Relaxed structures from a DFT study of the etch step (*Si)(*SiH)2SiCl + HCl(g) → (*Si)(*SiH)SiCl2 + *SiH2 (HCl breaking the Si-Si chain bond) on Si(110), with one H on each top Si atom

They can include metastable forms, forms that only their symmetry keeps from distorting, and reference structures, such as a clean host or a free molecule. Many lattices were held, and may come from another functional. Learned potentials proposed many of the starting structures, and made any amorphous part.

A slab (2 Cl, 24 H and 60 Si atoms), relaxed in r2SCAN+rVV10 with the first 24 atoms held:
86
Lattice="11.531 0 0 0 10.8715 0 0 0 25" pbc="T T F"
H 0 0.874 6
H 3.844 0.874 6
H 7.687 0.874 6
H 1.922 3.203 6
H 5.766 3.203 6
H 9.609 3.203 6
H 0 6.309 6
H 3.844 6.309 6
H 7.687 6.309 6
H 1.922 8.639 6
H 5.766 8.639 6
H 9.609 8.639 6
Si 0 0 7.214
Si 3.844 0 7.214
Si 7.687 0 7.214
Si 1.922 4.077 7.214
Si 5.766 4.077 7.214
Si 9.609 4.077 7.214
Si 0 5.436 7.214
Si 3.844 5.436 7.214
Si 7.687 5.436 7.214
Si 1.922 9.513 7.214
Si 5.766 9.513 7.214
Si 9.609 9.513 7.214
Si -0.001 1.362 9.124
Si 3.843 1.359 9.128
Si 7.687 1.359 9.128
Si 1.922 2.717 9.126
Si 5.765 2.716 9.127
Si 9.608 2.717 9.126
Si 0 6.794 9.127
Si 3.844 6.796 9.124
Si 7.686 6.795 9.125
Si 1.921 8.153 9.126
Si 5.765 8.154 9.127
Si 9.609 8.153 9.126
Si -0.001 0.005 11.042
Si 3.843 0.003 11.048
Si 7.686 0.003 11.049
Si 1.922 4.072 11.045
Si 5.764 4.076 11.048
Si 9.607 4.072 11.045
Si -0.001 5.427 11.04
Si 3.842 5.433 11.039
Si 7.687 5.432 11.039
Si 1.919 9.517 11.039
Si 5.765 9.517 11.044
Si 9.611 9.518 11.039
Si 3.841 6.808 12.941
Si 7.689 6.808 12.941
Si 1.912 8.151 12.948
Si 9.619 8.15 12.947
Si -0.001 1.355 12.967
Si 3.839 1.351 12.979
Si 7.691 1.351 12.979
Si 1.92 2.715 12.967
Si 5.764 2.707 12.969
Si 9.609 2.715 12.967
Si 0 6.783 12.954
Si 5.765 8.163 12.962
Si 5.764 4.155 14.823
Si 1.922 4.085 14.873
Si 9.608 4.086 14.872
Si 0 5.427 14.872
Si 3.822 5.458 14.856
Si 7.707 5.458 14.856
Si 1.915 9.501 14.863
Si 5.765 9.513 14.886
Si 9.615 9.499 14.863
Si -0.001 10.849 14.869
Si 3.832 10.842 14.882
Si 7.698 10.84 14.882
H 3.79 0.826 16.102
H 7.74 0.824 16.101
H 11.53 0.846 16.085
H 1.937 3.222 16.092
H 9.592 3.223 16.091
H 0 6.305 16.08
H 3.843 6.322 16.072
H 7.686 6.322 16.072
H 1.908 8.621 16.071
H 5.765 8.624 16.086
H 9.621 8.619 16.07
Cl 5.76 3.024 16.605
H 5.744 4.963 18.008
Cl 5.74 6.104 18.608

A slab (2 Cl, 24 H and 60 Si atoms), relaxed in r2SCAN+rVV10 with the first 24 atoms held:
86
Lattice="11.531 0 0 0 10.8715 0 0 0 25" pbc="T T F"
H 0 0.874 6
H 3.844 0.874 6
H 7.687 0.874 6
H 1.922 3.203 6
H 5.766 3.203 6
H 9.609 3.203 6
H 0 6.309 6
H 3.844 6.309 6
H 7.687 6.309 6
H 1.922 8.639 6
H 5.766 8.639 6
H 9.609 8.639 6
Si 0 0 7.214
Si 3.844 0 7.214
Si 7.687 0 7.214
Si 1.922 4.077 7.214
Si 5.766 4.077 7.214
Si 9.609 4.077 7.214
Si 0 5.436 7.214
Si 3.844 5.436 7.214
Si 7.687 5.436 7.214
Si 1.922 9.513 7.214
Si 5.766 9.513 7.214
Si 9.609 9.513 7.214
Si 0 1.362 9.125
Si 3.844 1.359 9.128
Si 7.688 1.359 9.128
Si 1.923 2.717 9.126
Si 5.766 2.717 9.128
Si 9.609 2.716 9.126
Si 0 6.795 9.127
Si 3.845 6.796 9.125
Si 7.687 6.796 9.125
Si 1.922 8.154 9.127
Si 5.766 8.155 9.128
Si 9.609 8.154 9.126
Si 0.001 0.006 11.042
Si 3.845 0.004 11.049
Si 7.688 0.004 11.049
Si 1.924 4.072 11.045
Si 5.767 4.076 11.05
Si 9.609 4.072 11.045
Si 0.001 5.427 11.04
Si 3.844 5.433 11.039
Si 7.689 5.433 11.039
Si 1.921 9.518 11.04
Si 5.766 9.518 11.044
Si 9.612 9.518 11.04
Si 3.844 6.809 12.94
Si 7.691 6.809 12.941
Si 1.913 8.15 12.948
Si 9.62 8.151 12.948
Si 0.002 1.356 12.967
Si 3.842 1.352 12.98
Si 7.693 1.353 12.979
Si 1.924 2.716 12.967
Si 5.767 2.709 12.973
Si 9.611 2.715 12.966
Si 0.001 6.782 12.955
Si 5.767 8.164 12.962
Si 5.768 4.158 14.829
Si 1.927 4.086 14.873
Si 9.611 4.085 14.873
Si 0.003 5.425 14.873
Si 3.825 5.46 14.857
Si 7.712 5.459 14.857
Si 1.918 9.5 14.863
Si 5.768 9.513 14.886
Si 9.617 9.502 14.862
Si 0.003 10.849 14.869
Si 3.835 10.841 14.882
Si 7.7 10.842 14.881
H 0.002 0.846 16.085
H 3.794 0.825 16.102
H 7.74 0.826 16.101
H 1.943 3.222 16.091
H 9.595 3.22 16.091
H 0.003 6.304 16.081
H 3.844 6.325 16.072
H 7.693 6.324 16.072
H 1.912 8.621 16.071
H 5.768 8.623 16.086
H 9.624 8.622 16.071
Cl 5.767 3.033 16.615
H 5.799 4.975 18.025
Cl 5.79 6.123 18.61
